Relaxed structures from a DFT study of interstitial B in SiC (P63mc)

They can include metastable forms and reference structures, such as a clean host or a free molecule. Learned potentials proposed many of the starting structures, and made any amorphous part.

A periodic cell (BC48Si48, charge +3), relaxed in r2SCAN:
97
Lattice="0 0 10.0772 9.2335 5.3309 0 0 10.6619 0" pbc="T T T"
B 1.534 0.886 1.254
C 0.115 0.067 1.841
C 1.537 2.532 1.842
C 2.96 10.729 1.842
C 4.638 2.679 1.884
C 3.078 5.305 1.88
C 6.177 5.346 1.88
C 1.536 7.969 1.884
C 4.587 8.009 1.881
C 7.668 8.009 1.884
C 9.229 10.631 1.881
C 6.132 10.678 1.88
C 7.717 13.339 1.881
Si 1.536 4.44 2.523
Si 7.692 4.442 2.522
Si 4.635 4.45 2.528
Si 3.071 7.085 2.527
Si 6.133 7.121 2.528
Si 4.611 9.774 2.523
Si 7.67 9.781 2.527
Si 9.232 12.414 2.528
Si 6.17 12.452 2.528
Si 3.166 1.829 2.602
Si 9.139 7.159 2.602
Si 1.535 9.667 2.602
C 3.081 1.78 4.449
C 1.537 4.418 4.404
C 4.623 4.443 4.411
C 7.713 4.454 4.404
C 0.001 7.1 4.412
C 3.072 7.1 4.411
C 6.148 7.114 4.411
C 9.226 7.11 4.449
C 1.536 9.768 4.449
C 4.594 9.785 4.405
C 7.684 9.774 4.411
C 6.158 12.445 4.411
Si 3.083 5.325 5.034
Si 6.156 5.339 5.034
Si 4.607 7.994 5.034
Si 6.152 10.67 5.035
Si 9.226 10.655 5.034
Si 7.701 13.325 5.034
Si 1.538 2.665 5.066
Si 4.638 2.679 5.055
Si 9.232 5.331 5.067
Si 1.537 7.97 5.055
Si 7.67 8.009 5.055
Si 3.076 10.662 5.066
C 4.623 2.67 6.931
C 0 5.329 6.918
C 3.075 5.329 6.919
C 6.157 5.33 6.918
C 1.537 7.988 6.931
C 4.614 7.999 6.918
C 7.686 8 6.931
C 6.152 10.662 6.919
C 7.694 13.329 6.918
C 0.002 0.002 6.964
C 1.538 2.661 6.963
C 3.073 10.664 6.963
Si 3.094 3.565 7.546
Si 4.616 6.22 7.544
Si 7.676 6.228 7.546
Si 3.078 8.866 7.546
Si 9.217 8.895 7.546
Si 4.633 11.559 7.546
Si 7.694 11.55 7.544
Si 9.232 14.197 7.546
Si 1.538 0.889 7.554
Si 6.163 3.558 7.553
Si 1.538 6.211 7.553
Si 6.147 8.889 7.553
C 3.099 3.568 9.444
C 4.617 6.221 9.444
C 7.672 6.231 9.443
C 3.078 8.862 9.443
C 9.213 8.898 9.443
C 4.638 11.563 9.444
C 7.695 11.551 9.444
C 9.232 14.192 9.443
C 6.159 3.557 9.451
C 1.539 6.216 9.451
C 6.152 8.888 9.451
C 1.538 0.889 9.597
Si 1.538 2.772 9.994
Si 9.14 5.278 9.993
Si 3.168 10.61 9.994
Si 4.628 2.673 10.072
Si 3.082 5.346 10.068
Si 6.139 5.329 10.068
Si 1.537 7.983 10.072
Si 4.624 7.986 10.069
Si 7.681 8.004 10.072
Si 6.17 10.66 10.069
Si 9.227 10.675 10.069
Si 7.683 13.316 10.069

A periodic cell (BC48Si48, charge +1), relaxed in r2SCAN:
97
Lattice="0 0 10.0772 9.2335 5.3309 0 0 10.6619 0" pbc="T T T"
Si 4.616 2.664 0.014
Si 0.001 5.337 0.007
Si 3.079 5.337 0.007
Si 6.151 5.327 0.008
Si 1.54 7.998 0.013
Si 4.623 7.993 0.007
Si 7.696 7.995 0.013
Si 6.162 10.659 0.007
Si 7.69 13.324 0.008
C 1.538 2.712 1.85
C 9.193 5.307 1.85
C 3.119 10.637 1.849
C 4.592 2.65 1.896
C 0 5.345 1.894
C 3.077 5.346 1.895
C 6.143 5.323 1.895
C 1.539 8.021 1.897
C 4.63 7.988 1.895
C 7.715 7.983 1.897
C 6.169 10.653 1.895
C 7.681 13.319 1.895
Si 0.067 1.737 2.485
Si 3.006 1.735 2.485
Si 4.599 4.43 2.511
Si 7.678 4.432 2.498
Si 1.538 4.46 2.497
Si 0 7.125 2.511
Si 3.074 7.126 2.511
Si 6.17 7.099 2.511
Si 4.632 9.763 2.497
Si 7.709 9.761 2.511
Si 1.538 9.851 2.484
Si 6.137 12.429 2.511
B 1.542 11.547 3.999
C 0.078 1.731 4.406
C 3 1.732 4.408
C 4.592 4.427 4.415
C 7.668 4.426 4.409
C 1.539 4.474 4.408
C -0.001 7.136 4.415
C 3.079 7.138 4.415
C 6.18 7.092 4.415
C 4.645 9.757 4.408
C 7.722 9.759 4.415
C 1.539 9.864 4.406
C 6.13 12.424 4.415
Si 6.137 5.318 5.046
Si 0.002 5.354 5.045
Si 3.078 5.355 5.046
Si 4.638 7.985 5.045
Si 6.177 10.649 5.046
Si 7.675 13.317 5.046
Si 4.609 2.66 5.061
Si 1.54 2.78 5.124
Si 9.135 5.274 5.125
Si 1.54 8.006 5.061
Si 7.703 7.992 5.062
Si 3.179 10.604 5.126
C 4.61 2.661 6.934
C 0.002 5.338 6.928
C 3.078 5.337 6.929
C 6.151 5.326 6.929
C 1.54 8.003 6.934
C 4.624 7.994 6.929
C 7.702 7.993 6.934
C 6.162 10.658 6.929
C 7.69 13.325 6.929
C 1.539 2.675 6.957
C 9.225 5.326 6.957
C 3.087 10.656 6.957
Si 3.09 3.568 7.579
Si 1.541 6.22 7.57
Si 4.618 6.22 7.569
Si 7.678 6.222 7.58
Si 3.086 8.867 7.579
Si 6.158 8.885 7.57
Si 9.223 8.9 7.579
Si 1.541 11.55 7.572
Si 4.637 11.553 7.58
Si 7.696 11.55 7.569
Si 6.156 14.215 7.571
Si 9.229 14.199 7.58
C 1.541 0.889 9.453
C 3.086 3.562 9.455
C 6.155 3.553 9.459
C 1.541 6.223 9.458
C 4.619 6.22 9.457
C 7.687 6.222 9.455
C -0.001 8.876 9.455
C 3.083 8.875 9.455
C 6.16 8.884 9.459
C 9.228 8.893 9.455
C 4.628 11.553 9.455
C 7.697 11.551 9.457
Si 1.539 2.681 10.062
Si 9.22 5.323 10.062
Si 3.092 10.653 10.061

A periodic cell (BC48Si48, charge -1), relaxed in r2SCAN:
97
Lattice="0 0 10.0772 9.2335 5.3309 0 0 10.6619 0" pbc="T T T"
B 0.323 10.452 1.629
C 1.525 2.638 1.882
C 0.015 5.331 1.88
C 3.085 5.288 1.868
C 6.091 5.323 1.856
C 1.611 7.873 1.858
C 4.641 7.982 1.885
C 7.666 8.06 1.855
C 3.203 10.658 1.861
C 6.189 10.678 1.868
C 4.623 13.311 1.881
C 7.716 13.354 1.881
Si 1.547 4.436 2.51
Si 4.591 4.418 2.502
Si 3.122 7.044 2.508
Si 0.024 7.11 2.517
Si 6.184 7.092 2.516
Si 1.782 9.619 2.491
Si 4.685 9.766 2.508
Si 7.696 9.808 2.501
Si 3.082 12.413 2.518
Si 6.163 12.433 2.51
Si 7.5 4.422 2.64
Si 9.152 7.296 2.643
C 8.862 5.557 2.824
C 4.595 4.433 4.398
C 1.556 4.465 4.402
C 0.005 7.11 4.41
C 3.106 7.088 4.399
C 6.18 7.094 4.414
C 1.622 9.72 4.372
C 4.646 9.759 4.399
C 7.69 9.799 4.398
C 3.077 12.431 4.411
C 6.145 12.414 4.401
C 0.019 1.953 4.524
C 7.558 15.001 4.521
Si 9.206 5.349 4.716
Si 0.008 5.333 5.023
Si 3.084 5.331 5.029
Si 1.567 7.986 5.02
Si 4.636 7.985 5.023
Si 3.098 10.64 5.02
Si 6.158 10.656 5.029
Si 4.62 13.32 5.024
Si 1.568 2.711 5.069
Si 6.121 5.309 5.066
Si 7.694 8.04 5.067
Si 7.67 13.281 5.066
C 0.01 10.656 6.83
C 1.569 2.681 6.933
C 0.008 5.322 6.914
C 3.089 5.323 6.919
C 6.14 5.328 6.934
C 1.56 7.977 6.898
C 4.627 7.99 6.915
C 7.688 8.011 6.935
C 3.102 10.652 6.899
C 6.165 10.655 6.919
C 4.628 13.323 6.914
C 7.694 13.292 6.93
Si 0.014 3.547 7.547
Si 1.548 6.209 7.541
Si 7.709 6.212 7.494
Si 0.012 8.879 7.475
Si 3.087 8.879 7.536
Si 1.548 11.542 7.478
Si 4.63 11.547 7.541
Si 6.168 14.207 7.546
Si 3.097 3.55 7.562
Si 4.619 6.22 7.559
Si 6.156 8.883 7.559
Si 7.707 11.536 7.561
C 0.013 3.548 9.442
C 1.554 6.199 9.431
C 4.62 6.217 9.446
C 7.687 6.225 9.392
C 0.018 8.835 9.361
C 3.091 8.877 9.437
C 6.159 8.884 9.445
C 4.639 11.547 9.431
C 1.587 11.558 9.367
C 6.168 14.209 9.442
C 3.095 3.543 9.453
C 7.711 11.541 9.453
Si 0.023 10.642 9.867
Si 1.553 7.976 10.049
Si 1.543 2.644 10.059
Si 0.015 5.322 10.07
Si 3.089 5.316 10.066
Si 6.164 5.325 10.054
Si 4.628 7.989 10.075
Si 7.703 7.992 10.054
Si 3.098 10.658 10.05
Si 6.171 10.659 10.065
Si 4.63 13.317 10.07
Si 7.716 13.332 10.056

A periodic cell (BC48Si48, atomic moments summing to 0.5 μB), relaxed in r2SCAN:
97
Lattice="0 0 10.0772 9.2335 5.3309 0 0 10.6619 0" pbc="T T T"
B 0.356 10.448 1.467
C 1.527 2.64 1.885
C 0.011 5.331 1.882
C 3.083 5.299 1.873
C 6.114 5.326 1.876
C 1.586 7.909 1.868
C 4.633 7.986 1.885
C 7.676 8.035 1.876
C 3.171 10.664 1.869
C 6.182 10.671 1.873
C 4.621 13.315 1.882
C 7.711 13.349 1.884
Si 1.546 4.441 2.51
Si 4.594 4.424 2.509
Si 0.013 7.106 2.521
Si 3.111 7.057 2.51
Si 6.166 7.1 2.523
Si 1.75 9.646 2.522
Si 4.673 9.767 2.51
Si 7.696 9.799 2.509
Si 3.083 12.425 2.521
Si 6.158 12.43 2.51
C 8.935 5.506 2.635
Si 7.52 4.4 2.651
Si 9.18 7.28 2.652
C 4.6 4.434 4.404
C 1.548 4.459 4.402
C 0 7.11 4.412
C 3.097 7.095 4.399
C 6.173 7.097 4.419
C 1.587 9.743 4.393
C 4.635 9.761 4.399
C 7.691 9.79 4.404
C 3.074 12.435 4.413
C 6.145 12.421 4.402
C 0.012 1.895 4.518
C 7.598 15.034 4.517
Si 9.215 5.342 4.873
Si 0.005 5.333 5.031
Si 3.081 5.33 5.035
Si 1.559 7.981 5.025
Si 4.629 7.988 5.031
Si 3.1 10.65 5.025
Si 6.157 10.658 5.034
Si 4.617 13.321 5.032
Si 1.562 2.706 5.066
Si 6.122 5.318 5.069
Si 7.688 8.032 5.07
Si 7.671 13.286 5.065
C 1.565 2.688 6.925
C 0.007 5.323 6.919
C 3.088 5.326 6.923
C 6.14 5.328 6.935
C 1.56 7.977 6.896
C 4.625 7.991 6.921
C 7.688 8.01 6.935
C 0.011 10.655 6.859
C 3.105 10.652 6.896
C 6.164 10.654 6.923
C 4.626 13.323 6.919
C 7.688 13.292 6.924
Si 1.548 6.208 7.547
Si 7.693 6.22 7.498
Si 0.008 8.853 7.47
Si 3.086 8.88 7.538
Si 4.631 11.547 7.547
Si 1.569 11.559 7.471
Si 0.011 3.55 7.552
Si 3.096 3.553 7.564
Si 4.618 6.22 7.564
Si 6.156 8.883 7.564
Si 7.704 11.534 7.563
Si 6.165 14.208 7.551
C 0.014 8.815 9.339
C 1.605 11.573 9.341
C 0.012 3.549 9.447
C 1.556 6.203 9.438
C 7.693 6.221 9.391
C 3.09 8.878 9.439
C 4.64 11.545 9.438
C 6.167 14.208 9.447
C 3.093 3.546 9.456
C 4.627 6.215 9.454
C 6.165 8.878 9.454
C 7.709 11.541 9.456
Si 0.046 10.634 9.739
Si 1.552 7.979 10.047
Si 3.098 10.658 10.048
Si 1.544 2.65 10.056
Si 0.014 5.325 10.071
Si 3.091 5.319 10.068
Si 6.172 5.321 10.063
Si 4.628 7.989 10.075
Si 7.711 7.986 10.063
Si 6.172 10.655 10.068
Si 4.628 13.317 10.072
Si 7.71 13.329 10.055

A periodic cell (BC48Si48, charge +2, atomic moments summing to 0.5 μB), relaxed in r2SCAN:
97
Lattice="0 0 10.0772 9.2335 5.3309 0 0 10.6619 0" pbc="T T T"
Si 4.62 2.667 0.001
Si 0.001 5.338 0.002
Si 3.079 5.338 0.002
Si 6.15 5.328 0.002
Si 1.54 7.994 0.001
Si 4.623 7.993 0.002
Si 7.693 7.998 0
Si 6.163 10.659 0.002
Si 7.69 13.323 0.002
C 1.538 2.684 1.871
C 4.615 2.664 1.89
C 0 5.338 1.89
C 3.077 5.339 1.891
C 6.148 5.326 1.891
C 9.215 5.32 1.871
C 1.538 7.996 1.891
C 4.624 7.992 1.891
C 7.694 7.995 1.891
C 3.095 10.651 1.871
C 6.163 10.656 1.891
C 7.687 13.322 1.891
Si 0.011 1.768 2.453
Si 3.064 1.769 2.453
Si 4.606 4.44 2.511
Si 7.679 4.433 2.5
Si 1.538 4.457 2.5
Si 3.08 7.116 2.511
Si 6.159 7.099 2.511
Si 1.537 9.786 2.453
Si 4.63 9.764 2.5
Si 7.703 9.771 2.511
Si 6.148 12.43 2.511
Si 9.228 12.445 2.511
B 1.535 0.887 4.172
C 0.11 1.712 4.392
C 2.968 1.713 4.392
C 4.585 4.424 4.411
C 7.654 4.419 4.403
C 1.54 4.488 4.403
C 3.079 7.147 4.411
C 6.185 7.087 4.412
C 4.657 9.75 4.403
C 7.729 9.755 4.411
C 1.538 9.9 4.392
C 6.123 12.419 4.411
C 9.231 12.474 4.412
Si 6.129 5.314 5.049
Si 0.001 5.362 5.048
Si 3.079 5.364 5.048
Si 4.645 7.98 5.048
Si 6.185 10.646 5.048
Si 7.667 13.311 5.049
Si 4.607 2.659 5.058
Si 1.542 2.812 5.137
Si 1.538 8.009 5.058
Si 7.706 7.989 5.058
Si 3.206 10.59 5.136
Si 9.106 15.918 5.138
C 4.603 2.657 6.929
C 0.002 5.339 6.928
C 3.078 5.339 6.928
C 6.15 5.325 6.929
C 1.54 8.012 6.929
C 4.625 7.993 6.928
C 7.71 7.988 6.928
C 6.164 10.656 6.928
C 7.688 13.324 6.929
C 1.54 2.678 6.963
C 3.09 10.655 6.963
C 9.223 15.986 6.964
Si 3.09 3.572 7.581
Si 1.541 6.223 7.564
Si 4.619 6.22 7.569
Si 7.675 6.219 7.582
Si 3.09 8.866 7.581
Si 6.16 8.883 7.564
Si 9.225 8.903 7.581
Si 7.697 11.55 7.569
Si 1.541 11.55 7.569
Si 4.64 11.55 7.581
Si 6.154 14.214 7.565
Si 9.225 14.197 7.582
C 1.541 0.889 9.453
C 3.085 3.56 9.46
C 6.155 3.553 9.454
C 1.541 6.223 9.453
C 4.619 6.22 9.457
C 7.69 6.221 9.46
C 0 8.879 9.46
C 3.082 8.879 9.46
C 6.16 8.884 9.453
C 9.231 8.89 9.46
C 4.626 11.552 9.46
C 7.697 11.551 9.457
Si 1.54 2.675 10.062
Si 9.226 5.326 10.062
Si 3.087 10.657 10.062

A periodic cell (BC48Si48, atomic moments summing to 0.5 μB), relaxed in r2SCAN:
97
Lattice="0 0 10.0772 9.2335 5.3309 0 0 10.6619 0" pbc="T T T"
Si 1.488 8.083 0.009
Si 6.132 10.603 0
Si 9.18 10.663 0.004
Si 4.483 7.932 0.05
Si 2.862 6.021 0.348
C 1.537 2.684 1.88
C 4.611 2.668 1.862
C 6.146 5.336 1.868
C 9.224 5.35 1.882
C 1.506 8.03 1.913
C 4.618 8.014 1.932
C 7.686 8.001 1.884
C 3.07 10.669 1.885
C 6.146 10.661 1.885
C 9.215 10.669 1.893
C 7.688 13.329 1.881
C 3.038 5.362 2.044
Si 3.07 1.786 2.506
Si 1.505 4.442 2.546
Si 4.601 4.447 2.505
Si 7.692 4.444 2.508
Si 6.148 7.117 2.519
Si 9.224 7.12 2.509
Si 1.521 9.798 2.528
Si 4.612 9.785 2.528
Si 7.677 9.774 2.522
Si 6.152 12.436 2.505
Si 9.217 12.448 2.53
Si 3.064 7.165 2.576
C 3.071 1.785 4.399
C 1.512 4.439 4.428
C 4.609 4.443 4.404
C 6.145 7.106 4.414
C 9.221 7.111 4.403
C 1.529 9.786 4.417
C 4.605 9.783 4.419
C 7.681 9.77 4.413
C 6.157 12.433 4.396
C 9.227 12.437 4.421
C 7.693 15.1 4.399
C 3.059 7.136 4.454
Si 1.523 2.662 5.026
Si 3.057 5.337 5.022
Si 6.157 5.323 5.016
Si 9.225 5.337 5.033
Si 4.606 8.007 5.042
Si 7.685 7.996 5.038
Si 3.069 10.673 5.034
Si 6.148 10.659 5.038
Si 9.216 10.66 5.045
Si 4.625 13.321 5.01
Si 7.691 13.324 5.034
Si 1.522 8.013 5.054
C 1.524 2.655 6.905
C 3.054 5.321 6.928
C 6.17 5.311 6.898
C 9.228 5.332 6.92
C 1.521 8.007 6.93
C 4.603 7.99 6.925
C 7.685 7.994 6.927
C 6.151 10.64 6.925
C 3.069 10.664 6.917
C 9.217 10.66 6.926
C 4.642 13.301 6.882
C 7.694 13.316 6.923
Si 3.101 3.489 7.474
Si 4.639 6.197 7.473
Si 7.696 6.219 7.549
Si 4.619 11.53 7.547
Si 6.158 14.202 7.54
Si 1.534 0.889 7.555
Si 1.506 6.233 7.557
Si 3.062 8.891 7.551
Si 6.139 8.862 7.574
Si 9.228 8.886 7.552
Si 7.68 11.538 7.561
Si 9.22 14.224 7.562
C 3.169 3.4 9.334
B 3.734 4.811 9.349
C 4.69 6.066 9.344
C 7.711 6.229 9.443
C 1.357 6.34 9.427
C 3.037 8.922 9.431
C 9.229 8.896 9.447
C 4.632 11.493 9.441
C 6.185 14.176 9.44
C 1.541 0.915 9.451
C 6.098 8.814 9.469
C 7.652 11.523 9.454
C 9.198 14.268 9.452
Si 0.002 0.03 10.075
Si 1.551 2.7 10.067
Si 6.232 5.283 10.063
Si 7.673 7.991 10.075
Si 3.07 10.674 10.07
Si 4.674 13.243 10.051
Si 7.704 13.305 10.073

A periodic cell (BC48Si48, atomic moments summing to 0.4 μB), relaxed in r2SCAN:
97
Lattice="0 0 10.0772 9.2335 5.3309 0 0 10.6619 0" pbc="T T T"
Si 1.542 2.645 0.002
Si 0.09 5.249 0.027
Si 1.671 7.993 0.026
Si 4.657 8.037 0.002
Si 0.047 10.651 0.005
Si 6.206 10.662 0.005
Si 8.031 13.157 0.01
C 1.556 2.666 1.886
C 0.044 5.326 1.916
C 3.104 5.338 1.881
C 6.178 5.338 1.861
C 1.582 7.994 1.915
C 4.643 8.014 1.886
C 7.723 8.002 1.876
C 0.028 10.666 1.89
C 3.106 10.668 1.877
C 6.186 10.67 1.891
C 4.641 13.339 1.861
C 7.737 13.327 1.858
Si 0.018 1.779 2.52
Si 1.574 4.44 2.53
Si 4.637 4.453 2.493
Si 3.115 7.111 2.53
Si 6.179 7.129 2.496
Si 1.569 9.779 2.522
Si 4.643 9.789 2.519
Si 7.724 9.777 2.522
Si 3.091 12.44 2.496
Si 6.186 12.451 2.494
Si 7.718 15.105 2.495
Si 0.034 7.108 2.552
C 0.006 1.783 4.411
C 3.071 1.78 4.375
C 1.558 4.452 4.419
C 4.628 4.459 4.384
C 7.699 4.455 4.411
C 3.098 7.119 4.419
C 6.168 7.146 4.375
C 1.556 9.782 4.417
C 4.634 9.799 4.411
C 7.715 9.788 4.417
C 6.167 12.463 4.41
C 9.229 12.464 4.47
Si 1.545 2.67 5.028
Si 4.594 2.67 4.971
Si 3.095 5.343 5.036
Si 6.161 5.383 4.971
Si 4.635 8.024 5.028
Si 7.707 8.01 5.034
Si 0.014 10.667 5.04
Si 3.093 10.678 5.034
Si 6.179 10.682 5.039
Si 0.018 5.338 5.056
Si 1.562 8.011 5.056
Si 7.675 13.362 5.118
C 4.514 2.661 6.827
C 6.13 5.458 6.827
C 1.522 2.663 6.91
C 0.031 5.319 6.935
C 3.09 5.348 6.925
C 1.582 8.008 6.936
C 4.629 8.047 6.911
C 7.7 8.002 6.923
C 0.014 10.664 6.929
C 3.098 10.688 6.923
C 6.181 10.682 6.929
C 7.701 13.349 7.106
Si 5.768 3.802 7.43
Si 3.024 3.566 7.55
Si 7.707 6.217 7.547
Si 4.648 11.579 7.548
Si 1.555 0.899 7.557
Si 0.01 3.544 7.557
Si 1.559 6.231 7.568
Si 4.602 6.296 7.551
Si 0.076 8.905 7.6
Si 3.11 8.918 7.559
Si 6.174 8.902 7.556
Si 7.734 11.511 7.601
B 7.046 13.687 8.607
C 5.81 3.774 9.217
C 0.036 3.501 9.447
C 3.026 3.557 9.446
C 7.72 6.199 9.44
C 4.611 6.296 9.445
C 3.159 8.912 9.449
C 4.666 11.576 9.441
C 1.582 6.218 9.463
C 0.218 8.894 9.489
C 6.196 8.889 9.45
C 7.819 11.388 9.487
C 1.577 11.548 9.45
Si 4.565 2.688 10.042
Si 6.133 5.396 10.042
Si 3.106 5.337 10.067
Si 7.724 7.989 10.067
Si 3.119 10.672 10.067

A periodic cell (BC92Si92, charge +3), relaxed in r2SCAN:
185
Lattice="1.5389 7.9964 10.0772 10.7724 7.9964 0 -9.2335 10.6619 0" pbc="T T T"
Si -1.556 2.674 -0.001
Si -3.082 5.331 0.004
Si 6.157 5.334 0.003
Si -1.536 7.996 0.005
Si 1.539 7.999 0.006
Si 4.614 7.998 0.006
Si 0.004 10.658 0.008
Si 3.077 10.658 0.009
Si 6.148 10.66 0.006
Si -4.602 13.335 0
Si -1.535 13.325 0.005
Si 1.539 13.319 0.008
Si 4.616 13.319 0.007
Si 3.077 15.973 0
B -7.696 11.549 1.26
C 1.538 2.534 1.844
C -6.27 10.728 1.842
C 1.653 18.725 1.842
C 0.001 5.309 1.889
C 3.077 5.308 1.888
C -4.636 8.01 1.886
C -1.54 7.989 1.894
C 1.54 7.989 1.896
C 4.621 7.988 1.897
C 7.715 8.004 1.888
C -3.096 10.669 1.887
C -0.008 10.658 1.897
C 3.072 10.655 1.898
C 6.148 10.658 1.895
C 9.212 10.673 1.89
C -4.597 13.337 1.89
C -1.529 13.333 1.893
C 1.539 13.32 1.896
C 4.613 13.321 1.895
C 7.684 13.333 1.892
C -3.068 15.997 1.893
C 0.02 16.006 1.886
C 3.078 15.972 1.89
Si -1.557 4.458 2.532
Si 1.538 4.465 2.529
Si -3.08 7.112 2.528
Si 0.005 7.107 2.53
Si 3.076 7.106 2.529
Si 6.159 7.107 2.531
Si -4.597 9.762 2.531
Si -1.54 9.765 2.529
Si 1.535 9.768 2.529
Si 4.608 9.768 2.529
Si 7.674 9.778 2.532
Si -3.055 12.444 2.533
Si 0.003 12.432 2.528
Si 3.076 12.428 2.532
Si 6.149 12.435 2.528
Si -4.6 15.117 2.531
Si -1.534 15.108 2.529
Si 1.536 15.082 2.533
Si 4.62 15.083 2.532
Si -0.018 17.758 2.53
Si 10.682 9.826 2.598
Si -6.067 12.49 2.599
Si 3.078 17.667 2.599
C 1.538 4.424 4.404
C 0.001 7.104 4.426
C 3.078 7.102 4.425
C -4.632 9.781 4.405
C -1.545 9.771 4.419
C 1.536 9.769 4.427
C 4.614 9.77 4.427
C 7.692 9.775 4.421
C -6.152 12.44 4.44
C -3.075 12.441 4.42
C 0 12.437 4.42
C 3.077 12.432 4.429
C 6.153 12.438 4.42
C 9.227 12.439 4.42
C -4.611 15.103 4.42
C -1.533 15.107 4.418
C 1.541 15.101 4.42
C 4.613 15.101 4.42
C 7.689 15.106 4.418
C -3.075 17.771 4.426
C 0.014 17.777 4.404
C 3.077 17.765 4.44
C 1.533 20.437 4.441
Si -0.009 5.328 5.04
Si -1.544 7.995 5.042
Si 1.54 7.996 5.043
Si 4.614 7.997 5.043
Si -3.076 10.666 5.044
Si -0.005 10.662 5.04
Si 3.074 10.656 5.044
Si 6.151 10.665 5.043
Si -1.532 13.329 5.046
Si 1.537 13.322 5.045
Si 4.615 13.322 5.046
Si 7.686 13.33 5.046
Si -6.149 15.987 5.038
Si -3.07 15.993 5.045
Si 0.005 15.987 5.045
Si 6.15 15.988 5.044
Si -1.539 18.663 5.043
Si 9.213 10.673 5.063
Si -4.597 13.335 5.063
Si 3.077 15.971 5.065
Si 1.534 18.655 5.065
Si 4.62 18.654 5.065
Si 3.077 21.326 5.063
C -3.083 10.661 6.929
C -0.006 10.663 6.931
C 6.159 10.663 6.932
C -4.615 13.325 6.939
C -1.539 13.328 6.932
C 1.538 13.329 6.933
C 4.617 13.33 6.933
C 7.694 13.329 6.933
C 10.773 13.321 6.926
C -6.158 15.983 6.926
C -3.075 15.99 6.931
C 0.002 15.996 6.929
C 3.078 15.991 6.94
C 6.153 15.997 6.929
C 9.23 15.991 6.929
C -1.533 18.656 6.928
C 1.54 18.657 6.937
C 4.616 18.657 6.937
C -0.001 21.324 6.94
C 3.077 21.32 6.936
C 1.54 7.994 6.957
C 3.076 10.658 6.96
C -4.619 18.657 6.957
Si -0.017 8.891 7.546
Si 3.077 8.884 7.53
Si 1.523 11.56 7.547
Si 4.629 11.56 7.548
Si -7.697 16.862 7.545
Si -4.615 16.862 7.545
Si -3.062 19.552 7.546
Si -1.547 11.553 7.56
Si 7.696 11.556 7.564
Si -3.075 14.213 7.565
Si -0.003 14.218 7.56
Si 3.077 14.215 7.564
Si 6.157 14.22 7.56
Si 9.232 14.215 7.557
Si -1.536 16.879 7.56
Si 1.539 16.878 7.57
Si 4.617 16.879 7.57
Si 7.69 16.882 7.56
Si 0.002 19.546 7.567
Si 3.078 19.543 7.572
Si 6.156 19.544 7.569
Si 1.538 22.209 7.566
Si 4.618 22.204 7.566
C 1.519 11.562 9.449
C 4.635 11.562 9.449
C -4.617 16.859 9.446
C 10.752 16.89 9.447
C -3.058 19.555 9.447
C 3.077 24.855 9.446
C -1.545 11.55 9.457
C -3.08 14.211 9.458
C -0.005 14.218 9.456
C 3.077 14.214 9.46
C 6.16 14.219 9.457
C 9.236 14.215 9.454
C -1.539 16.88 9.457
C 1.538 16.88 9.461
C 4.616 16.879 9.461
C 7.69 16.882 9.457
C 0.005 19.546 9.46
C 3.078 19.543 9.461
C 6.153 19.544 9.46
C -1.536 22.214 9.46
C 1.541 22.207 9.458
C 4.616 22.208 9.459
C 3.077 8.885 9.597
Si 3.077 10.765 9.998
Si 12.222 15.941 9.997
Si -4.528 18.606 9.997
Si 1.531 13.347 10.075
Si 4.623 13.347 10.075
Si -3.065 15.977 10.075
Si 9.213 15.988 10.074
Si -1.519 18.652 10.076
Si 1.527 23.973 10.075
